Relaxed structures from a DFT study of an O vacancy near the interface of amorphous Al2O3 on amorphous SiO2

They can include metastable forms and reference structures, such as a clean host or a free molecule. Learned potentials proposed many of the starting structures, and made any amorphous part.

A periodic cell (Al52O147Si35, charge +2), relaxed in r2SCAN:
234
Lattice="11 0 0 0 11 0 0 0 24.3453" pbc="T T T"
Al 2.353 8.314 0.023
Al 5.34 0.892 0.135
Al 2.586 2.849 0.051
O 2.775 6.262 0.216
Si 7.019 7.225 0.154
O 1.115 1.881 0.32
O 4.176 8.505 0.261
Si 8.842 5.043 0.442
O 4.061 2.073 0.513
Al 6.005 4.592 0.586
O 2.492 10.146 0.6
Al 1.053 0.102 0.719
Al 10.893 3.055 0.688
O 7.956 8.184 1.129
O 7.674 4.174 1.217
O 6.02 6.355 1.164
Al 9.742 7.692 1.209
O 5.049 0.094 1.727
O 2.544 3.663 1.726
O 9.477 5.946 1.669
O 1.784 7.92 1.692
Al 3.985 9.663 1.694
Al 2.291 6.242 1.946
O 5.468 3.873 2.097
Al 4.06 2.899 2.178
O 10.854 3.481 2.333
O 0.659 10.822 2.449
O 5.493 8.462 2.637
O 10.394 8.557 2.555
Al 7.182 8.998 2.618
O 7.351 10.722 2.663
Al 5.338 6.68 2.849
Al 1.212 9.114 2.877
O 1.072 5.48 2.972
Al 7.109 3.946 3.071
Al 10.239 5.112 3.071
Al 5.705 0.828 3.217
O 3.604 6.364 3.189
O 3.002 9.762 3.183
Al 1.446 3.676 3.253
O 7.006 2.104 3.5
O 4.272 1.917 3.602
Al 8.184 0.757 3.727
O 9.74 1.474 3.825
O 8.758 4.222 3.794
Al 0.386 0.805 3.862
O 1.596 2.017 3.944
O 6.317 5.53 3.864
O 8.072 8.244 3.888
O 9.99 6.344 4.316
Al 10.03 8.085 4.262
O 2.76 4.05 4.405
O 0.873 8.467 4.523
Al 3.738 10.275 4.671
O 5.422 10.814 4.67
Al 2.98 5.722 4.841
Al 3.118 2.339 5.027
Al 9.528 2.651 5.201
O 10.9 3.742 5.24
O 8.041 10.973 5.334
Al 9.133 5.243 5.444
O 0.292 10.851 5.363
O 2.95 0.535 5.609
Al 7.747 8.042 5.604
O 3.506 8.822 5.638
Al 6.151 5.845 5.694
O 4.375 5.621 5.825
O 5.981 7.681 5.841
O 9.41 8.808 5.875
O 7.894 6.335 6.011
Al 1.822 8.296 5.982
Al 6.444 0.185 6.138
O 8.437 3.677 6.155
O 1.987 6.57 6.201
Al 9.635 10.673 6.221
O 9.81 1.498 6.524
Al 1.555 0.127 6.591
O 3.527 2.953 6.69
O 6.392 1.716 6.814
O 10.274 5.596 6.811
Al 4.805 8.56 6.787
Al 0 4.016 7.006
O 6.116 4.587 7.025
O 6.05 9.808 7.143
Al 7.141 3.181 7.212
Al 4.364 4.519 7.308
O 1.633 9.493 7.369
O 1.308 1.459 7.684
O 1.576 4.245 7.675
Al 1.912 5.935 8
O 9.914 10.642 7.999
Al 9.869 6.691 8.063
Al 10.548 1.394 8.271
Al 2.541 2.793 8.257
O 10.174 3.178 8.376
O 3.637 5.89 8.368
O 4.094 8.912 8.383
O 8.821 8.058 8.527
O 0.519 6.941 8.613
O 8.698 5.631 8.915
O 7.395 3.278 8.998
O 4.289 3.601 8.982
Al 2.503 9.424 8.987
Al 5.799 9.602 8.963
Al 8.989 9.704 9.162
O 7.382 10.336 9.368
Al 9.005 3.958 9.452
Al 7.713 6.998 9.457
O 6.206 7.899 9.604
O 5.126 0.107 9.68
O 1.964 2.731 9.936
Al 5.859 3.632 9.862
O 2.502 10.884 9.948
O 10.903 1.043 10.095
O 1.845 5.452 10.145
Al 3.788 5.329 10.171
O 2.026 8.229 10.267
O 5.674 5.285 10.413
Al 0.808 6.897 10.418
Al 6.73 0.641 10.508
O 9.668 9.869 10.727
Al 1.634 1.238 10.818
O 8.37 1.233 10.84
O 9.885 4.118 10.938
Si 9.73 0.417 11.126
O 5.95 2.398 11.126
Al 4.105 10.856 11.112
O 7.794 6.789 11.181
O 4.064 6.868 11.164
O 10.338 7.251 11.188
Al 1.551 3.94 11.272
Al 5.897 6.973 11.28
Si 3.013 8.013 11.624
O 3.363 4.152 11.682
O 3.756 9.352 11.897
O 5.87 10.934 11.937
O 3.123 0.981 12.075
O 0.977 2.361 12.189
O 7.655 3.978 12.192
Si 9.087 7.089 12.182
Si 9.235 4.283 12.421
O 10.231 0.61 12.648
Si 6.484 2.983 12.608
O 0.919 4.977 12.556
O 1.955 7.363 12.649
O 6.046 7.813 12.808
O 9.29 5.754 13.064
O 8.629 8.274 13.167
Si 10.812 1.981 13.305
O 5.362 3.909 13.324
Si 3.75 4.051 13.283
O 9.769 3.181 13.436
Si 6.153 0.272 13.505
O 6.925 1.714 13.507
Si 1.645 5.995 13.545
Si 3.285 1.126 13.718
Si 7.127 8.445 13.82
O 3.156 2.717 14.003
O 3.09 5.35 14.009
O 6.956 10.05 14.133
O 4.712 0.537 14.178
O 2.204 0.233 14.501
O 0.676 6.436 14.734
O 0.17 1.69 14.837
O 7.059 7.732 15.261
Si 1.081 0.613 15.613
O 0.281 10.327 16.12
Si 10.94 6.522 16.164
O 9.752 5.435 16.387
O 10.29 7.987 16.402
O 1.755 1.312 16.879
Si 6.841 7.841 16.852
O 5.359 7.301 17.216
Si 10.659 9.326 17.228
O 1.089 6.275 17.261
O 7.054 9.415 17.306
O 8.107 1.189 17.594
O 7.759 6.719 17.568
O 1.627 3.746 17.744
Si 8.796 5.498 17.708
O 8.13 4.002 17.903
O 3.179 8.354 17.947
O 9.423 10 18.001
Si 7.932 10.588 18.058
Si 1.79 2.219 18.19
O 3.379 5.697 18.233
Si 1.819 5.261 18.259
Si 4.182 7.116 18.27
O 0.658 8.943 18.428
Si 7.947 2.524 18.566
O 3.219 1.985 18.918
O 9.713 5.991 18.957
Si 2.136 8.966 19.012
O 6.466 2.275 19.224
O 0.671 1.72 19.288
O 2.507 10.481 19.362
O 7.253 10.761 19.541
O 1.116 5.329 19.735
O 8.993 2.472 19.84
O 4.683 7.223 19.833
Si 3.256 0.758 19.973
Si 6.271 0.925 20.119
O 4.771 0.366 20.221
Si 10.639 5.773 20.257
O 2.261 8.028 20.338
Si 0.731 1.356 20.878
Si 3.621 7.489 21.025
O 9.794 4.707 21.121
Si 9.505 3.155 21.222
O 2.326 1.221 21.264
O 10.824 6.961 21.314
O 10.958 0.022 21.364
O 6.55 1.292 21.648
O 10.93 2.507 21.696
O 3.396 6.199 21.979
O 4.195 8.677 21.969
O 9.754 9.016 22.349
O 8.391 2.956 22.392
Si 10.868 7.862 22.634
Si 10.048 10.565 22.635
O 8.678 0.392 22.826
Si 7.611 1.595 22.789
O 1.37 8.352 22.977
O 2.372 4.046 23.224
Si 3.369 5.318 23.318
Si 5.028 9.02 23.271
O 6.368 8.093 23.351
O 5.279 10.565 23.418
O 4.843 4.741 23.698
O 7.898 6.006 23.859
O 10.368 7.216 24.045
O 9.961 4.123 24.137
O 10.752 10.652 24.087
O 6.789 1.801 24.177

A periodic cell (Al52O147Si35, charge +1, net moment 1 μB), relaxed in r2SCAN:
234
Lattice="11 0 0 0 11 0 0 0 24.3453" pbc="T T T"
Al 2.357 8.25 0.038
Al 5.217 0.955 0.123
Al 2.412 2.95 0.142
Si 7.058 7.22 0.14
O 2.827 6.245 0.18
O 4.185 8.499 0.244
O 1.062 1.896 0.481
Si 8.921 5.031 0.459
O 3.929 2.126 0.558
Al 6.058 4.58 0.563
O 2.467 10.092 0.637
Al 1.056 0.119 0.748
Al 10.455 2.68 0.916
O 6.054 6.356 1.145
O 7.982 8.193 1.119
O 7.71 4.201 1.245
Al 9.763 7.692 1.201
O 5.011 0.12 1.713
O 9.51 5.971 1.694
O 1.787 7.821 1.696
Al 3.983 9.66 1.677
O 2.559 3.87 1.765
Al 2.322 6.107 1.92
O 5.488 3.883 2.076
Al 4.036 2.976 2.186
O 10.876 3.558 2.409
O 10.403 8.553 2.548
O 0.672 10.78 2.476
O 5.507 8.466 2.613
Al 7.189 9.011 2.588
O 7.327 10.737 2.641
Al 5.357 6.681 2.812
Al 1.232 9.069 2.844
Al 7.13 3.957 3.056
Al 10.275 5.14 3.096
O 1.132 5.537 3.143
Al 5.704 0.852 3.186
O 3.644 6.336 3.155
O 3.016 9.721 3.179
Al 1.418 3.692 3.309
O 7.015 2.119 3.49
O 4.284 1.955 3.592
Al 8.203 0.778 3.665
O 8.762 4.226 3.843
Al 0.401 0.799 3.853
O 9.759 1.475 3.851
O 1.624 2.003 3.923
O 6.331 5.545 3.859
O 8.073 8.271 3.875
O 9.959 6.369 4.337
Al 10.027 8.108 4.252
O 2.779 4.03 4.431
O 0.861 8.491 4.519
Al 3.737 10.282 4.649
O 5.413 10.837 4.649
Al 2.941 5.731 4.774
Al 3.131 2.335 5.019
Al 9.525 2.677 5.19
O 10.941 3.708 5.263
O 8.04 10.99 5.294
Al 9.095 5.269 5.448
O 0.29 10.873 5.38
O 2.957 0.536 5.61
Al 7.737 8.06 5.583
O 3.495 8.843 5.638
Al 6.118 5.866 5.671
O 4.336 5.648 5.805
O 5.966 7.705 5.814
O 9.398 8.825 5.876
O 7.867 6.36 6.037
Al 1.813 8.319 5.963
Al 6.449 0.203 6.1
O 8.457 3.701 6.195
O 1.966 6.591 6.174
Al 9.623 10.698 6.202
O 9.778 1.516 6.535
Al 1.557 0.138 6.591
O 3.522 2.949 6.703
O 6.396 1.72 6.814
O 10.271 5.6 6.799
Al 4.801 8.583 6.769
Al 10.985 4.014 7.006
O 6.089 4.592 6.995
O 6.046 9.831 7.127
Al 7.13 3.196 7.2
Al 4.338 4.536 7.28
O 1.63 9.499 7.371
O 1.301 1.464 7.69
O 1.562 4.259 7.68
Al 1.9 5.959 7.92
Al 9.862 6.703 8.038
O 9.909 10.649 7.991
Al 10.533 1.401 8.256
Al 2.523 2.807 8.251
O 10.178 3.185 8.394
O 3.608 5.909 8.355
O 4.098 8.921 8.377
O 8.826 8.068 8.53
O 0.518 6.94 8.597
O 8.701 5.644 8.909
Al 5.796 9.616 8.944
O 7.381 3.299 8.993
O 4.274 3.638 8.989
Al 2.501 9.421 8.98
Al 8.985 9.716 9.149
Al 8.998 3.97 9.444
Al 7.715 7.01 9.449
O 7.377 10.346 9.361
O 6.208 7.911 9.599
O 5.12 0.116 9.674
O 1.965 2.734 9.939
Al 5.848 3.646 9.857
O 2.496 10.879 9.947
O 10.896 1.044 10.093
Al 3.772 5.331 10.151
O 1.838 5.448 10.183
O 2.017 8.229 10.269
O 5.67 5.297 10.411
Al 0.804 6.891 10.389
Al 6.723 0.648 10.498
O 9.654 9.874 10.722
Al 1.625 1.239 10.805
O 8.361 1.24 10.837
O 9.863 4.125 10.94
Si 9.721 0.422 11.12
O 5.947 2.408 11.122
Al 4.095 10.853 11.1
O 7.799 6.793 11.173
O 4.059 6.871 11.153
O 10.351 7.25 11.192
Al 1.558 3.942 11.284
Al 5.892 6.978 11.264
Si 3.006 8.009 11.625
O 3.369 4.145 11.691
O 3.749 9.351 11.893
O 5.864 10.934 11.928
O 3.122 0.982 12.067
O 0.971 2.353 12.187
O 7.645 3.985 12.216
Si 9.091 7.09 12.173
Si 9.226 4.286 12.426
O 10.215 0.612 12.646
Si 6.478 2.98 12.61
O 0.924 4.956 12.589
O 1.973 7.362 12.675
O 6.045 7.808 12.8
O 9.289 5.759 13.065
O 8.629 8.277 13.156
Si 10.806 1.979 13.302
O 5.357 3.893 13.342
Si 3.747 4.043 13.29
O 9.766 3.181 13.438
Si 6.145 0.265 13.496
O 6.92 1.705 13.502
Si 1.654 5.99 13.558
Si 3.278 1.119 13.708
Si 7.127 8.438 13.81
O 3.147 2.707 14.006
O 3.098 5.343 14.024
O 6.946 10.042 14.126
O 4.705 0.529 14.171
O 2.192 0.219 14.481
O 0.688 6.431 14.75
O 0.163 1.68 14.834
O 7.067 7.719 15.249
Si 1.082 0.605 15.605
O 0.28 10.325 16.127
Si 10.948 6.511 16.178
O 9.758 5.425 16.391
O 10.302 7.979 16.41
Si 6.843 7.822 16.841
O 1.783 1.31 16.852
O 5.359 7.271 17.187
Si 10.666 9.32 17.237
O 1.091 6.26 17.278
O 7.058 9.397 17.291
O 8.117 1.177 17.607
O 7.762 6.703 17.56
O 1.621 3.728 17.74
Si 8.8 5.482 17.715
O 8.133 3.986 17.904
O 3.168 8.307 17.904
O 9.42 9.981 18.003
Si 7.929 10.572 18.056
Si 1.791 2.199 18.18
O 3.38 5.667 18.241
Si 1.816 5.237 18.274
Si 4.185 7.088 18.251
O 0.669 8.945 18.434
Si 7.957 2.512 18.585
O 3.216 1.979 18.918
O 9.715 5.977 18.96
Si 2.161 8.946 18.99
O 0.663 1.67 19.248
O 6.474 2.259 19.234
O 2.573 10.458 19.29
O 7.231 10.731 19.526
O 1.104 5.293 19.742
O 4.708 7.226 19.798
O 8.996 2.475 19.857
Si 3.257 0.741 19.964
Si 6.284 0.91 20.136
O 4.772 0.389 20.256
Si 10.631 5.756 20.273
O 2.299 8.025 20.322
Si 0.705 1.342 20.853
Si 3.663 7.489 21.014
O 9.755 4.715 21.136
O 2.292 1.153 21.234
O 10.862 0.056 21.34
Si 9.515 3.152 21.25
O 10.84 6.956 21.303
O 6.622 1.245 21.65
O 10.973 2.546 21.644
O 3.451 6.189 21.944
O 4.257 8.677 21.939
O 9.771 9.002 22.323
O 8.426 2.914 22.431
Si 10.896 7.858 22.628
Si 10.039 10.549 22.659
Si 7.616 1.573 22.849
O 8.659 0.346 22.948
O 1.414 8.306 22.956
O 2.458 4.029 23.184
Si 3.438 5.298 23.287
Si 5.04 9.036 23.272
O 6.398 8.125 23.363
O 5.225 10.595 23.425
O 4.933 4.769 23.648
O 7.955 6 23.872
O 10.392 7.221 24.038
O 10.846 10.572 24.044
O 6.681 1.856 24.155
O 10.038 4.071 24.254

A periodic cell (Al52O147Si35, charge +2), relaxed in r2SCAN:
234
Lattice="11 0 0 0 11 0 0 0 24.3453" pbc="T T T"
O 1.195 2.026 0.058
Al 2.854 2.744 0.103
Si 7.071 6.965 0.197
O 2.843 6.246 0.273
O 4.096 8.771 0.304
Al 6.139 4.048 0.44
Si 9.037 4.909 0.441
O 2.319 10.378 0.559
Al 0.901 0.402 0.718
O 6.107 6.022 1.131
O 7.99 8.019 1.103
O 7.879 4.006 1.191
Al 9.774 7.627 1.19
O 4.979 0.353 1.65
O 9.664 5.875 1.63
O 1.778 8.055 1.621
Al 3.776 10.066 1.569
O 2.871 3.382 1.755
O 5.639 3.546 2.046
Al 2.376 6.429 1.956
O 0.008 3.533 2.388
O 0.608 10.959 2.447
O 10.396 8.565 2.51
O 5.677 8.269 2.632
Al 7.266 8.912 2.575
O 7.371 10.652 2.576
Al 5.471 6.553 2.753
Al 1.143 9.232 2.819
Al 4.179 3.414 2.927
Al 7.259 3.821 3.023
Al 1.568 3.592 3.065
Al 10.351 4.994 3.072
O 1.395 5.52 3.135
O 3.741 6.344 3.098
O 2.982 9.898 3.128
Al 5.717 0.887 3.189
O 7.101 2.018 3.526
Al 8.216 0.631 3.698
O 4.41 1.95 3.845
O 8.808 4.214 3.796
O 6.253 5.308 3.837
Al 0.375 0.909 3.898
O 9.71 1.451 3.897
O 8.179 8.19 3.865
O 1.653 2.051 4.062
O 3.058 3.99 4.218
Al 10.065 8.017 4.23
O 10.118 6.269 4.302
O 0.888 8.518 4.45
Al 3.763 10.249 4.648
O 5.449 10.747 4.58
Al 2.899 5.735 4.67
Al 3.142 2.236 5.124
Al 9.461 2.56 5.297
O 8.04 10.832 5.308
O 10.826 3.637 5.396
Al 9.168 5.161 5.405
O 0.286 10.878 5.374
Al 6.105 5.782 5.639
Al 7.776 7.961 5.562
O 3.504 8.769 5.567
O 2.988 0.465 5.678
O 4.276 5.654 5.767
O 7.879 6.239 5.89
O 6.006 7.626 5.856
Al 1.808 8.302 5.918
O 9.456 8.704 5.891
Al 6.434 0.129 6.074
O 1.9 6.56 6.1
O 8.35 3.63 6.151
Al 9.63 10.577 6.236
Al 1.54 0.109 6.609
O 9.677 1.388 6.609
O 6.328 1.666 6.747
O 3.415 2.997 6.71
Al 4.786 8.507 6.747
O 10.218 5.56 6.841
O 6.012 4.561 6.995
Al 10.909 3.973 7.106
O 5.981 9.793 7.106
Al 7.042 3.144 7.18
Al 4.261 4.571 7.274
O 1.624 9.456 7.338
O 1.256 1.44 7.703
O 1.488 4.255 7.741
Al 1.821 5.966 7.853
O 9.944 10.524 8.023
Al 9.806 6.667 8.07
Al 10.487 1.317 8.292
Al 2.461 2.813 8.295
O 3.518 5.921 8.336
O 4.06 8.876 8.347
O 10.09 3.1 8.43
O 8.741 8.016 8.529
O 0.473 6.927 8.595
O 8.637 5.589 8.928
Al 5.748 9.598 8.919
O 7.295 3.253 8.975
O 4.186 3.645 8.985
Al 2.478 9.396 8.963
Al 8.927 9.661 9.161
O 7.333 10.35 9.307
Al 8.917 3.906 9.476
Al 7.636 6.952 9.454
O 6.16 7.907 9.614
O 5.069 0.092 9.66
Al 5.772 3.639 9.841
O 2.459 10.854 9.944
O 1.898 2.704 9.973
O 10.851 0.975 10.121
Al 3.697 5.329 10.149
O 1.784 5.429 10.237
O 1.982 8.215 10.251
O 5.617 5.298 10.377
Al 0.769 6.878 10.388
Al 6.675 0.639 10.463
Al 1.574 1.199 10.829
O 8.313 1.237 10.81
O 9.54 9.836 10.757
O 9.85 4.091 10.943
Si 9.647 0.386 11.135
O 5.881 2.405 11.109
Al 4.054 10.836 11.098
O 7.742 6.77 11.182
O 4.015 6.857 11.157
O 10.3 7.22 11.173
Al 1.5 3.917 11.315
Al 5.84 6.978 11.271
Si 2.961 8 11.608
O 3.327 4.127 11.694
O 3.708 9.335 11.896
O 5.828 10.931 11.908
O 3.069 0.949 12.087
O 0.914 2.305 12.22
O 7.618 3.968 12.16
Si 9.046 7.066 12.165
Si 9.198 4.264 12.421
Si 6.439 2.984 12.58
O 1.908 7.338 12.63
O 10.12 0.584 12.666
O 0.884 4.903 12.653
O 6.005 7.812 12.807
O 9.252 5.737 13.062
O 8.6 8.252 13.16
Si 10.732 1.942 13.317
O 5.339 3.915 13.325
Si 3.726 4.052 13.285
Si 6.12 0.272 13.47
O 6.886 1.715 13.479
O 9.705 3.158 13.453
Si 1.629 5.986 13.549
Si 3.257 1.125 13.721
Si 7.098 8.451 13.795
O 3.138 2.715 14.011
O 3.081 5.358 14.018
O 6.939 10.058 14.098
O 4.686 0.525 14.164
O 2.194 0.261 14.567
O 0.687 6.505 14.735
O 0.076 1.625 14.854
O 7.027 7.771 15.258
Si 1.056 0.638 15.654
Si 10.984 6.575 16.169
O 0.351 10.333 16.252
O 9.821 5.459 16.387
O 10.307 8.017 16.478
Si 6.879 7.892 16.847
O 1.676 1.427 16.903
O 1.159 6.352 17.247
O 5.409 7.399 17.296
Si 10.711 9.326 17.335
O 7.152 9.457 17.31
O 7.786 6.737 17.526
O 8.212 1.213 17.636
Si 8.838 5.541 17.676
O 1.683 3.852 17.798
O 8.19 4.038 17.897
O 3.265 8.458 18.077
O 9.492 10.016 18.133
Si 8.002 10.613 18.103
Si 1.786 2.317 18.208
Si 1.88 5.374 18.278
O 3.439 5.793 18.292
Si 4.257 7.202 18.368
O 0.701 8.889 18.535
Si 8.004 2.566 18.554
O 3.204 2.01 18.925
O 9.734 6.068 18.929
Si 2.175 8.988 19.134
O 6.52 2.321 19.2
O 0.645 1.896 19.339
O 2.436 10.533 19.487
O 7.263 10.812 19.559
O 1.156 5.483 19.747
O 9.053 2.571 19.858
O 4.771 7.25 19.931
Si 3.247 0.813 20.01
Si 6.274 0.982 20.105
O 4.771 0.424 20.213
Si 10.676 5.957 20.219
O 2.361 8.044 20.445
Si 0.738 1.457 20.891
O 9.89 4.858 21.117
Si 3.722 7.508 21.142
Si 9.487 3.345 21.191
O 10.798 7.17 21.245
O 2.306 1.327 21.281
O 10.819 0.262 21.412
O 6.532 1.417 21.626
O 0 2.724 21.787
O 3.492 6.175 22.068
O 4.278 8.715 22.079
O 8.369 3.158 22.336
O 9.697 9.182 22.32
Si 10.838 8.039 22.6
Si 9.944 10.718 22.695
Si 7.571 1.814 22.751
O 8.613 0.614 22.903
O 1.35 8.539 22.907
O 2.203 4.081 23.343
Al 0.54 3.356 23.439
Si 3.38 5.299 23.419
O 6.261 7.779 23.445
Si 5.17 8.974 23.387
O 5.817 10.41 23.547
O 4.703 4.447 23.813
O 3.95 1.658 23.854
O 8.06 5.868 23.858
O 10.193 4.206 23.981
O 10.408 7.34 23.985
O 6.644 2.192 24.07
O 10.657 10.758 24.119
Al 5.372 0.905 24.298
Al 2.275 8.631 24.328

A periodic cell (Al52O147Si35), relaxed in r2SCAN:
234
Lattice="11 0 0 0 11 0 0 0 24.3453" pbc="T T T"
Al 2.413 8.364 0.037
Al 5.313 0.996 0.125
Al 2.411 2.906 0.181
O 2.857 6.325 0.188
Si 7.145 7.381 0.225
O 4.226 8.646 0.349
Si 8.886 5.091 0.421
O 0.973 1.916 0.451
O 4.004 2.131 0.514
Al 5.963 4.799 0.59
O 2.454 10.255 0.599
Al 0.975 0.169 0.783
Al 10.347 2.652 0.995
O 7.61 4.345 1.158
O 6.063 6.532 1.155
Al 9.866 7.719 1.218
O 8.11 8.278 1.222
O 9.562 5.994 1.629
Al 3.909 9.934 1.635
O 5.155 0.184 1.731
O 1.878 7.971 1.69
O 2.612 3.711 1.787
Al 2.38 6.281 1.936
O 5.403 4.091 2.082
Al 4.14 2.928 2.183
O 10.912 3.521 2.443
Al 8.58 1.338 2.465
O 0.654 10.832 2.517
O 10.528 8.503 2.585
O 7.555 10.866 2.693
Al 7.431 9.121 2.783
Al 5.436 6.8 2.892
O 5.797 8.502 2.872
Al 1.278 9.153 2.88
Al 7.115 4.108 3.001
Al 10.314 5.129 3.002
O 1.188 5.529 2.981
O 7.104 2.276 3.098
Al 5.972 0.862 3.236
Al 1.503 3.67 3.235
O 3.694 6.436 3.171
O 3.093 9.834 3.185
O 4.426 1.972 3.63
O 8.744 4.379 3.694
Al 0.337 0.848 3.929
O 1.671 1.975 3.911
O 6.364 5.636 3.907
O 9.615 1.331 3.954
O 8.374 8.402 4.064
O 10.146 6.268 4.318
Al 10.19 7.994 4.32
O 2.778 4.056 4.443
O 0.978 8.531 4.515
Al 3.89 10.275 4.684
O 5.585 10.816 4.652
Al 3.029 5.751 4.769
Al 3.181 2.324 4.994
Al 9.122 5.192 5.346
Al 9.415 2.377 5.378
O 10.88 3.335 5.384
O 0.268 10.878 5.458
O 3.023 0.519 5.608
O 3.563 8.795 5.62
Al 6.217 5.948 5.744
O 4.408 5.709 5.811
Al 7.884 8.223 5.781
O 7.996 6.396 6.001
Al 1.875 8.32 5.971
O 8.387 3.644 6.063
O 1.995 6.579 6.12
O 6.099 7.741 6.133
O 7.981 10.044 6.104
Al 6.511 0.034 6.214
O 9.834 8.347 6.167
Al 9.702 10.431 6.429
Al 1.615 0.142 6.587
O 6.554 1.672 6.601
O 9.514 1.242 6.716
O 3.546 2.953 6.689
O 10.298 5.483 6.72
Al 4.73 8.519 6.897
Al 10.99 3.931 7.006
O 6.108 4.6 7.011
Al 7.117 3.17 7.149
O 5.598 10 7.247
Al 4.346 4.552 7.259
O 1.691 9.506 7.353
Al 9.819 6.919 7.602
O 1.28 1.453 7.694
O 1.56 4.231 7.668
Al 1.848 5.944 7.843
Al 2.527 2.804 8.243
O 10.123 10.486 8.174
Al 10.516 1.316 8.319
O 3.557 5.886 8.324
O 10.142 3.114 8.362
O 0.467 6.975 8.445
O 8.761 8.125 8.506
O 3.999 8.758 8.529
O 8.719 5.7 8.744
O 7.369 3.298 8.952
O 4.257 3.628 8.974
Al 2.428 9.389 9.015
Al 5.706 9.624 8.992
Al 8.93 9.719 9.213
Al 8.992 4.051 9.33
O 7.319 10.408 9.309
Al 7.745 7.003 9.399
O 6.223 7.929 9.611
O 5.049 0.132 9.711
Al 5.84 3.659 9.827
O 1.931 2.728 9.932
O 2.424 10.864 9.968
Al 3.724 5.338 10.117
O 1.758 5.457 10.145
O 10.832 1.04 10.167
Al 0.681 6.884 10.223
O 1.895 8.214 10.302
O 5.626 5.3 10.386
Al 6.665 0.661 10.505
Al 1.577 1.243 10.812
O 9.514 9.875 10.825
O 8.291 1.239 10.918
O 9.792 4.159 10.88
O 5.912 2.418 11.102
O 7.783 6.754 11.132
O 4.004 6.87 11.116
Al 4.024 10.837 11.108
Si 9.648 0.422 11.194
Al 5.861 6.981 11.212
O 10.324 7.26 11.17
Al 1.514 3.963 11.258
Si 2.934 7.986 11.615
O 3.32 4.159 11.674
O 3.694 9.327 11.871
O 5.812 10.928 11.936
O 3.079 0.981 12.074
Si 9.06 7.083 12.136
O 0.94 2.373 12.188
O 7.595 3.995 12.219
Si 9.179 4.297 12.376
Si 6.437 2.978 12.593
O 0.902 4.966 12.583
O 10.185 0.624 12.707
O 1.998 7.388 12.768
O 6.02 7.786 12.772
O 9.265 5.759 13.038
O 8.593 8.26 13.137
Si 10.781 2.013 13.306
O 5.312 3.886 13.323
Si 3.705 4.039 13.27
O 9.727 3.202 13.399
Si 6.102 0.259 13.495
O 6.862 1.707 13.505
Si 1.636 5.992 13.554
Si 3.245 1.116 13.707
Si 7.093 8.426 13.782
O 3.117 2.703 14.002
O 3.067 5.321 14.035
O 6.909 10.03 14.115
O 4.663 0.512 14.185
O 2.145 0.228 14.474
O 0.152 1.75 14.848
O 0.669 6.416 14.756
O 7.039 7.724 15.24
Si 1.053 0.645 15.597
O 0.238 10.374 16.123
Si 10.968 6.53 16.186
O 9.788 5.439 16.426
O 10.322 8 16.42
O 1.784 1.323 16.844
Si 6.863 7.849 16.832
O 5.393 7.303 17.237
Si 10.682 9.345 17.238
O 1.123 6.302 17.281
O 7.09 9.429 17.272
O 8.149 1.2 17.594
O 7.795 6.742 17.556
O 1.678 3.761 17.694
Si 8.829 5.523 17.74
O 8.163 4.025 17.932
O 3.214 8.357 17.936
O 9.444 9.991 18.031
Si 7.96 10.595 18.049
Si 1.836 2.234 18.152
Si 1.85 5.263 18.256
O 3.409 5.706 18.253
Si 4.214 7.126 18.291
O 0.71 8.984 18.418
Si 8 2.534 18.579
O 3.276 2.013 18.863
O 9.74 6.043 18.982
Si 2.191 9.001 19.002
O 6.521 2.284 19.236
O 0.727 1.733 19.251
O 2.575 10.521 19.297
O 7.274 10.755 19.522
O 1.125 5.277 19.717
O 9.058 2.473 19.831
O 4.711 7.248 19.848
Si 3.308 0.796 19.935
Si 6.322 0.93 20.127
O 4.815 0.393 20.199
Si 10.674 5.769 20.277
O 2.326 8.101 20.345
Si 0.79 1.401 20.856
O 9.77 4.728 21.11
Si 3.652 7.498 21.059
O 2.386 1.257 21.215
Si 9.555 3.162 21.228
O 10.957 6.918 21.342
O 0.019 0.08 21.363
O 6.623 1.258 21.65
O 0.015 2.579 21.637
O 3.342 6.171 21.917
O 4.294 8.602 22.052
O 9.876 9.006 22.226
O 8.45 2.915 22.381
Si 0 7.891 22.62
Si 10.12 10.543 22.618
O 8.735 0.345 22.806
Si 7.678 1.559 22.807
O 1.509 8.389 22.929
O 2.443 4.045 23.263
Si 3.397 5.332 23.299
Si 5.073 9.117 23.34
O 5.143 10.69 23.376
O 6.491 8.332 23.476
O 4.928 4.876 23.6
O 8.02 6.185 23.871
O 10.517 7.307 24.047
O 10.812 10.532 24.067
O 6.837 1.766 24.171
O 9.942 4.025 24.284
